Relaxed structures from a DFT study of BMe3 adsorbed on α-cristobalite SiO2(101) with 4.9 single silanols per nm²

They can include metastable forms and reference structures, such as a clean host or a free molecule. Learned potentials proposed many of the starting structures, and made any amorphous part.

A slab (BC3H25O64Si32), relaxed in r2SCAN+rVV10 with the first 40 atoms held:
125
Lattice="12.8567 0 0 -2.0524 12.6918 0 0 0 29" pbc="T T F"
H 7.08 2.814 5
H 3.353 5.987 5
H -0.375 9.16 5
H 8.755 12.333 5
H 1.73 0.184 5.474
H 10.859 3.357 5.474
H 7.132 6.53 5.474
H 3.405 9.703 5.474
O 5.86 1.102 6.332
O 2.133 4.275 6.332
O 11.262 7.448 6.332
O 7.535 10.621 6.332
Si 6.589 2.542 6.355
Si 2.862 5.715 6.355
Si -0.866 8.888 6.355
Si 8.264 12.061 6.355
Si 2.254 0.294 6.843
O 9.267 0.518 6.773
Si 11.383 3.467 6.843
O 5.539 3.691 6.773
Si 7.656 6.64 6.843
O 1.812 6.864 6.773
Si 3.929 9.813 6.843
O 10.941 10.037 6.773
O 0 2.816 6.898
O 9.129 5.989 6.898
O 5.402 9.162 6.898
O 1.675 12.335 6.898
Si 5.232 0.017 7.345
O 2.383 1.84 7.29
Si 1.505 3.19 7.345
O 11.512 5.013 7.29
Si 10.634 6.363 7.345
O 7.785 8.186 7.29
Si 6.907 9.536 7.345
O 4.058 11.358 7.29
O 7.806 2.577 7.414
O 4.078 5.75 7.414
O 0.351 8.923 7.414
O 9.48 12.096 7.414
Si 9.104 1.72 7.85
O 10.408 2.674 7.866
Si 5.373 4.891 7.851
O 6.68 5.842 7.865
Si 1.653 8.065 7.852
O 2.953 9.022 7.862
Si 10.78 11.239 7.854
O -0.774 12.194 7.863
O 5.263 0.662 8.821
O 1.528 3.838 8.82
O 10.654 6.971 8.841
O 6.932 10.173 8.827
O 8.904 1.145 9.348
O 5.138 4.314 9.34
O 1.475 7.496 9.352
O 10.594 10.679 9.36
O 0.072 2.171 10.222
O 5.513 8.485 10.249
O 1.756 11.679 10.221
Si 4.589 0.406 10.259
Si 0.858 3.591 10.26
O 9.165 5.365 10.306
Si 10.006 6.751 10.301
Si 6.274 9.914 10.273
O 3.564 1.604 10.596
O -0.16 4.792 10.605
O 9.016 7.987 10.62
O 5.243 11.112 10.612
Si 9.378 1.349 10.88
Si 5.641 4.492 10.867
Si 1.952 7.708 10.887
Si 11.074 10.889 10.894
O 7.109 3.846 11.029
O 10.857 0.749 11.11
O 3.425 7.098 11.133
O -0.311 10.281 11.135
O 9.487 2.91 11.282
O 5.786 6.051 11.265
O 2.069 9.274 11.265
O -1.67 12.456 11.278
O 5.748 0.418 11.388
Si 12.398 1.137 11.354
O 2.018 3.594 11.385
Si 8.627 4.275 11.375
O 11.166 6.747 11.426
Si 4.977 7.445 11.381
O 7.436 9.954 11.399
Si 1.238 10.651 11.37
Si 3.329 2.721 11.748
Si 5.013 12.244 11.748
O 8.339 0.549 11.83
O 4.607 3.71 11.837
Si -0.349 5.903 11.778
O 0.894 6.936 11.827
Si 8.764 9.105 11.764
O 10.027 10.111 11.85
O -0.269 1.855 12.815
O 8.781 4.952 12.846
O 5.211 8.121 12.846
O 1.462 11.355 12.825
H 0.631 1.846 13.175
O 2.968 1.99 13.157
H -0.528 4.219 13.227
O -0.508 5.182 13.217
H 6.115 8.075 13.185
O 8.414 8.39 13.185
H 2.36 11.299 13.179
O 4.667 11.542 13.176
H 3.306 1.098 13.295
H 8.881 7.576 13.401
H 5.069 10.687 13.363
H 9.056 4.377 13.568
H 8.201 12.377 13.659
H 9.545 2.212 13.882
H 9.794 11.857 14.259
C 8.914 12.466 14.482
C 10.207 2.378 14.736
H 10.628 3.388 14.705
B 11.304 1.252 14.898
H 8.438 11.991 15.352
H 0.556 0.866 15.589
H 9.571 2.337 15.631
H 0.085 2.579 15.696
C 12.58 1.55 15.768
H 12.298 1.409 16.821

A slab (BC3H25O64Si32), relaxed in r2SCAN+rVV10 with the first 40 atoms held:
125
Lattice="12.8567 0 0 -2.0524 12.6918 0 0 0 29" pbc="T T F"
H 7.08 2.814 5
H 3.353 5.987 5
H -0.375 9.16 5
H 8.755 12.333 5
H 1.73 0.184 5.474
H 10.859 3.357 5.474
H 7.132 6.53 5.474
H 3.405 9.703 5.474
O 5.86 1.102 6.332
O 2.133 4.275 6.332
O 11.262 7.448 6.332
O 7.535 10.621 6.332
Si 6.589 2.542 6.355
Si 2.862 5.715 6.355
Si -0.866 8.888 6.355
Si 8.264 12.061 6.355
Si 2.254 0.294 6.843
O 9.267 0.518 6.773
Si 11.383 3.467 6.843
O 5.539 3.691 6.773
Si 7.656 6.64 6.843
O 1.812 6.864 6.773
Si 3.929 9.813 6.843
O 10.941 10.037 6.773
O 0 2.816 6.898
O 9.129 5.989 6.898
O 5.402 9.162 6.898
O 1.675 12.335 6.898
Si 5.232 0.017 7.345
O 2.383 1.84 7.29
Si 1.505 3.19 7.345
O 11.512 5.013 7.29
Si 10.634 6.363 7.345
O 7.785 8.186 7.29
Si 6.907 9.536 7.345
O 4.058 11.358 7.29
O 7.806 2.577 7.414
O 4.078 5.75 7.414
O 0.351 8.923 7.414
O 9.48 12.096 7.414
Si 9.108 1.719 7.853
O 10.408 2.677 7.863
Si 5.378 4.893 7.854
O 6.68 5.848 7.863
Si 1.649 8.066 7.85
O 2.953 9.02 7.865
Si 10.775 11.237 7.851
O -0.774 12.188 7.865
O 5.253 0.625 8.841
O 1.53 3.827 8.827
O 10.665 7.008 8.821
O 6.93 10.185 8.819
O 1.449 7.492 9.348
O 10.539 10.661 9.34
O 8.93 1.15 9.352
O 5.191 4.333 9.36
O 0.111 2.139 10.249
O 9.21 5.334 10.221
O 5.475 8.517 10.22
Si 4.604 0.405 10.3
Si 0.872 3.569 10.272
Si 9.992 6.752 10.259
Si 6.26 9.937 10.26
O 1.71 11.712 10.305
O 3.614 1.641 10.619
O -0.158 4.766 10.612
O 8.967 7.95 10.596
O 5.242 11.138 10.605
Si 9.407 1.362 10.887
Si 5.671 4.543 10.895
Si 1.923 7.696 10.881
Si 11.043 10.839 10.867
O -0.346 10.193 11.029
O 10.88 0.753 11.133
O 7.144 3.936 11.135
O 3.402 7.096 11.111
O 9.524 2.929 11.264
O 5.784 6.111 11.278
O 2.032 9.257 11.283
O -1.669 12.398 11.265
O 5.764 0.401 11.426
Si 12.432 1.099 11.381
O 2.034 3.608 11.399
Si 8.693 4.306 11.37
O 11.151 6.764 11.388
Si 4.944 7.484 11.353
O 7.421 9.94 11.384
Si 1.172 10.622 11.374
Si -0.388 5.899 11.748
Si 8.731 9.068 11.748
O 8.349 0.591 11.827
Si 3.362 2.759 11.764
O 0.885 6.896 11.831
O 10.009 10.057 11.837
Si 5.053 12.25 11.778
O 4.625 3.766 11.851
O -0.191 1.776 12.845
O 8.916 5.009 12.825
O 5.136 8.203 12.813
O 1.325 11.301 12.845
H 0.713 1.73 13.185
O 3.012 2.043 13.184
H 9.814 4.953 13.18
O -0.734 5.196 13.175
H 6.036 8.194 13.172
O 8.369 8.337 13.157
H 4.879 10.566 13.228
O 4.895 11.529 13.218
H 8.707 7.445 13.296
H 3.475 1.226 13.397
H -0.333 4.34 13.361
H 1.604 10.728 13.566
H 2.803 6.048 13.672
H 2.099 8.574 13.881
H 4.396 5.529 14.273
C 3.518 6.14 14.494
C 2.759 8.744 14.735
H 3.178 9.755 14.701
B 3.857 7.62 14.9
H 3.042 5.671 15.367
H 5.968 7.236 15.588
H 2.122 8.704 15.629
H 5.499 8.951 15.684
C 5.136 7.923 15.765
H 4.858 7.79 16.819

A slab (BC3H25O64Si32), relaxed in r2SCAN+rVV10 with the first 40 atoms held:
125
Lattice="12.8567 0 0 -2.0524 12.6918 0 0 0 29" pbc="T T F"
H 7.08 2.814 5
H 3.353 5.987 5
H -0.375 9.16 5
H 8.755 12.333 5
H 1.73 0.184 5.474
H 10.859 3.357 5.474
H 7.132 6.53 5.474
H 3.405 9.703 5.474
O 5.86 1.102 6.332
O 2.133 4.275 6.332
O 11.262 7.448 6.332
O 7.535 10.621 6.332
Si 6.589 2.542 6.355
Si 2.862 5.715 6.355
Si -0.866 8.888 6.355
Si 8.264 12.061 6.355
Si 2.254 0.294 6.843
O 9.267 0.518 6.773
Si 11.383 3.467 6.843
O 5.539 3.691 6.773
Si 7.656 6.64 6.843
O 1.812 6.864 6.773
Si 3.929 9.813 6.843
O 10.941 10.037 6.773
O 0 2.816 6.898
O 9.129 5.989 6.898
O 5.402 9.162 6.898
O 1.675 12.335 6.898
Si 5.232 0.017 7.345
O 2.383 1.84 7.29
Si 1.505 3.19 7.345
O 11.512 5.013 7.29
Si 10.634 6.363 7.345
O 7.785 8.186 7.29
Si 6.907 9.536 7.345
O 4.058 11.358 7.29
O 7.806 2.577 7.414
O 4.078 5.75 7.414
O 0.351 8.923 7.414
O 9.48 12.096 7.414
Si 9.108 1.72 7.849
Si 10.776 11.237 7.85
O 10.408 2.678 7.863
Si 5.378 4.89 7.852
O 6.678 5.848 7.863
Si 1.651 8.065 7.852
O 2.953 9.021 7.864
O -0.774 12.188 7.865
O 5.252 0.632 8.838
O 1.529 3.833 8.825
O 10.662 7.013 8.82
O 6.917 10.176 8.827
O 8.939 1.147 9.348
O 5.194 4.298 9.344
O 10.541 10.661 9.339
O 1.462 7.491 9.351
O 9.189 5.36 10.221
Si 4.591 0.419 10.292
O 0.11 2.157 10.254
Si 0.872 3.586 10.273
Si 9.983 6.769 10.257
O 5.454 8.552 10.272
Si 6.253 9.962 10.278
O 1.709 11.72 10.297
O 3.597 1.654 10.604
O -0.157 4.786 10.609
O 8.967 7.978 10.591
O 5.264 11.187 10.622
Si 9.425 1.38 10.875
Si 5.678 4.528 10.873
Si 1.934 7.704 10.885
Si 11.053 10.848 10.862
O -0.339 10.198 11.025
O 10.89 0.759 11.137
O 7.149 3.918 11.129
O 3.405 7.093 11.133
O 9.549 2.95 11.23
O 5.797 6.102 11.203
O -1.655 12.409 11.249
O 2.043 9.268 11.271
O 5.747 0.432 11.423
Si 12.443 1.107 11.382
O 2.034 3.627 11.399
Si 8.693 4.311 11.36
O 11.14 6.775 11.388
Si 4.954 7.466 11.37
O 7.422 9.967 11.4
Si 1.179 10.629 11.371
Si -0.392 5.918 11.745
Si 8.737 9.091 11.746
O 8.361 0.629 11.826
Si 3.359 2.769 11.755
O 4.628 3.768 11.842
O 0.879 6.916 11.829
O 10.015 10.078 11.839
Si 5.046 12.31 11.777
O 8.918 4.995 12.824
O 1.32 11.307 12.842
O -0.178 1.767 12.852
O 5.18 8.074 12.864
H 0.731 1.733 13.182
O 3.01 2.047 13.172
H 9.82 4.942 13.17
O -0.741 5.218 13.174
H 6.09 8.084 13.19
O 8.379 8.361 13.158
O 4.795 11.642 13.231
H 8.759 7.49 13.32
H 3.465 1.223 13.377
H -0.299 4.39 13.388
H 1.696 10.757 13.539
H 2.813 6.044 13.607
H 5.474 11.063 13.585
H 3.231 9.54 14.033
H 1.798 8.472 14.084
H 4.229 5.458 14.515
C 3.372 6.135 14.541
C 2.697 8.785 14.622
B 3.715 7.616 14.93
H 2.698 5.755 15.325
H 2.396 9.278 15.554
H 5.807 7.279 15.681
H 5.272 8.971 15.838
C 4.946 7.927 15.858
H 4.633 7.729 16.892

A slab (BC3H25O64Si32), relaxed in r2SCAN+rVV10 with the first 40 atoms held:
125
Lattice="12.8567 0 0 -2.0524 12.6918 0 0 0 29" pbc="T T F"
H 7.08 2.814 5
H 3.353 5.987 5
H -0.375 9.16 5
H 8.755 12.333 5
H 1.73 0.184 5.474
H 10.859 3.357 5.474
H 7.132 6.53 5.474
H 3.405 9.703 5.474
O 5.86 1.102 6.332
O 2.133 4.275 6.332
O 11.262 7.448 6.332
O 7.535 10.621 6.332
Si 6.589 2.542 6.355
Si 2.862 5.715 6.355
Si -0.866 8.888 6.355
Si 8.264 12.061 6.355
Si 2.254 0.294 6.843
O 9.267 0.518 6.773
Si 11.383 3.467 6.843
O 5.539 3.691 6.773
Si 7.656 6.64 6.843
O 1.812 6.864 6.773
Si 3.929 9.813 6.843
O 10.941 10.037 6.773
O 0 2.816 6.898
O 9.129 5.989 6.898
O 5.402 9.162 6.898
O 1.675 12.335 6.898
Si 5.232 0.017 7.345
O 2.383 1.84 7.29
Si 1.505 3.19 7.345
O 11.512 5.013 7.29
Si 10.634 6.363 7.345
O 7.785 8.186 7.29
Si 6.907 9.536 7.345
O 4.058 11.358 7.29
O 7.806 2.577 7.414
O 4.078 5.75 7.414
O 0.351 8.923 7.414
O 9.48 12.096 7.414
Si 9.106 1.719 7.853
O 10.407 2.675 7.863
Si 5.378 4.892 7.853
O 6.679 5.848 7.864
Si 1.651 8.066 7.852
O 2.953 9.02 7.864
Si 10.778 11.238 7.852
O -0.775 12.191 7.864
O 5.25 0.648 8.829
O 1.522 3.829 8.826
O 10.654 7.005 8.824
O 6.927 10.184 8.82
O 10.568 10.662 9.347
O 8.921 1.145 9.352
O 5.188 4.317 9.351
O 1.461 7.495 9.352
O 9.197 5.345 10.241
O 5.472 8.52 10.229
Si 4.579 0.416 10.275
O 0.071 2.171 10.253
Si 0.854 3.589 10.27
Si 9.981 6.762 10.265
Si 6.251 9.942 10.259
O 1.722 11.702 10.257
O 3.571 1.634 10.601
O -0.16 4.801 10.604
O 8.961 7.969 10.597
O 5.232 11.145 10.596
Si 9.39 1.357 10.889
Si 5.662 4.527 10.887
Si 1.93 7.711 10.887
Si 11.05 10.866 10.88
O 10.861 0.749 11.143
O 7.134 3.924 11.137
O 3.405 7.109 11.137
O -0.337 10.245 11.099
O 9.508 2.924 11.262
O 5.777 6.096 11.256
O 2.046 9.276 11.268
O -1.678 12.431 11.258
O 5.738 0.429 11.403
Si 12.409 1.122 11.385
O 2.017 3.617 11.396
Si 8.68 4.303 11.379
O 11.141 6.785 11.393
Si 4.954 7.476 11.361
O 7.409 9.959 11.388
Si 1.199 10.647 11.377
Si -0.392 5.926 11.749
Si 8.727 9.092 11.744
O 8.331 0.575 11.828
Si 3.338 2.753 11.752
O 4.612 3.745 11.836
O 0.88 6.924 11.833
O 10.001 10.083 11.835
Si 5.012 12.262 11.755
O 8.903 4.987 12.841
O 5.197 8.168 12.825
O 1.38 11.323 12.847
O -0.216 1.793 12.851
H 0.689 1.75 13.19
O 2.986 2.03 13.168
H 9.802 4.935 13.192
O -0.739 5.218 13.172
H 6.106 8.131 13.159
O 8.357 8.372 13.158
O 4.708 11.539 13.177
H 3.395 1.178 13.349
H 8.757 7.517 13.349
H 5.065 10.656 13.317
H 2.188 11.101 13.325
H -0.308 4.382 13.378
H 2.786 6.038 13.693
H 2.363 8.662 13.922
H 4.405 5.435 14.119
C 3.572 6.059 14.451
C 2.964 8.683 14.834
B 4.004 7.502 14.91
H 3.401 9.677 14.964
H 3.163 5.553 15.338
H 6.109 6.947 15.504
C 5.332 7.68 15.739
H 2.249 8.55 15.658
H 5.76 8.684 15.686
H 5.08 7.523 16.797
